Relaxed crystal structures

TiSBr (Pmmn), relaxed in r2SCAN+rVV10:
{"group": "Pmmn", "origin": 2, "cell": {"a": 3.528, "b": 4.861, "c": 7.619}, "sites": [["Ti", "2a", 0.25, 0.25, 0.1029], ["S", "2b", 0.25, 0.75, 0.1177], ["Br", "2b", 0.25, 0.75, 0.6479]]}

TiBr2 (P-3m1), relaxed in r2SCAN+rVV10:
{"group": "P-3m1", "cell": {"a": 3.786, "c": 6.273}, "sites": [["Ti", "1a", 0, 0, 0], ["Br", "2d", "1/3", "2/3", 0.246]]}

TiBr3 (P63/mcm), relaxed in r2SCAN+rVV10:
{"group": "P6_3/mcm", "cell": {"a": 6.585, "c": 6.016}, "sites": [["Ti", "2b", 0, 0, 0], ["Br", "6g", 0.3158, 0, 0.25]]}

TiBr3 (R-3), relaxed in r2SCAN+rVV10:
{"group": "R-3", "cell": {"a": 6.47, "c": 18.564}, "sites": [["Ti", "6c", 0, 0, 0.3336], ["Br", "18f", 0.3495, 0.0006, 0.0803]]}

Ti3S2Br6 (P-3m1), relaxed in r2SCAN+rVV10:
{"group": "P-3m1", "cell": {"a": 7.111, "c": 6.147}, "sites": [["Ti", "3e", 0.5, 0, 0], ["S", "2d", "1/3", "2/3", 0.2104], ["Br", "6i", 0.8336, 0.1664, 0.2497]]}

Ti2SBr4 (Cm), relaxed in r2SCAN+rVV10:
{"group": "Cm", "cell": {"a": 6.258, "b": 18.153, "c": 6.177, "beta": 90.54}, "sites": [["Ti", "4b", 0.007, 0.2104, 0.01], ["Ti", "4b", 0.9957, 0.3967, 0.0027], ["S", "4b", 0.3373, 0.2003, 0.2219], ["Br", "2a", 0.346, 0, 0.243], ["Br", "4b", 0.336, 0.3952, 0.2353], ["Br", "2a", 0.6582, 0, 0.7626], ["Br", "4b", 0.6768, 0.1987, 0.7348], ["Br", "4b", 0.6728, 0.3962, 0.7561]]}

Ti3Br8 (C2), relaxed in r2SCAN+rVV10:
{"group": "C2", "cell": {"a": 12.631, "b": 7.439, "c": 6.237, "beta": 90.03}, "sites": [["Ti", "2a", 0, 0, 0], ["Ti", "4c", 0.2432, 0.2302, 0.9987], ["Br", "4c", 0.0823, 0.2402, 0.7539], ["Br", "4c", 0.0872, 0.7484, 0.7693], ["Br", "4c", 0.1674, 0.4863, 0.2361], ["Br", "4c", 0.1676, 0.9825, 0.2546]]}

Ti2SBr2 (C2/m), relaxed in r2SCAN:
{"group": "C2/m", "cell": {"a": 6.212, "b": 3.846, "c": 9.266, "beta": 90.02}, "sites": [["Ti", "4i", 0.3428, 0, 0.1293], ["S", "2a", 0, 0, 0], ["Br", "4i", 0.3216, 0, 0.69]]}

TiSBr (F-43m), relaxed in r2SCAN+rVV10:
{"group": "F-43m", "cell": {"a": 10.144}, "sites": [["Ti", "16e", 0.6045, 0.6045, 0.6045], ["S", "16e", 0.3738, 0.3738, 0.3738], ["Br", "16e", 0.8726, 0.8726, 0.8726]]}

Ti3S2Br4 (Cm), relaxed in r2SCAN:
{"group": "Cm", "cell": {"a": 6.325, "b": 11.05, "c": 6.418, "beta": 90.73}, "sites": [["Ti", "2a", 0, 0, 0], ["Ti", "4b", 0.074, 0.3274, 0.9972], ["S", "4b", 0.3818, 0.3313, 0.7957], ["Br", "2a", 0.374, 0, 0.7839], ["Br", "2a", 0.7017, 0, 0.2654], ["Br", "4b", 0.217, 0.1632, 0.2535]]}

TiSBr (F-43m), relaxed in rev-vdW-DF2:
{"group": "F-43m", "cell": {"a": 10.122}, "sites": [["Ti", "16e", 0.6049, 0.6049, 0.6049], ["S", "16e", 0.3733, 0.3733, 0.3733], ["Br", "16e", 0.8732, 0.8732, 0.8732]]}

TiBr3 (R-3c), relaxed in r2SCAN+rVV10:
{"group": "R-3c", "cell": {"a": 6.421, "c": 17.622}, "sites": [["Ti", "6b", 0, 0, 0], ["Br", "18e", 0.6606, 0, 0.25]]}

TiBr3 (Pm-3m), relaxed in rev-vdW-DF2:
{"group": "Pm-3m", "cell": {"a": 5.102}, "sites": [["Ti", "1a", 0, 0, 0], ["Br", "3d", 0.5, 0, 0]]}

Ti3S2Br6 (P-3m1), no spin, relaxed in r2SCAN+rVV10:
{"group": "P-3m1", "cell": {"a": 7.059, "c": 6.16}, "sites": [["Ti", "3e", 0.5, 0, 0], ["S", "2d", "1/3", "2/3", 0.2115], ["Br", "6i", 0.1662, 0.8338, 0.75]]}
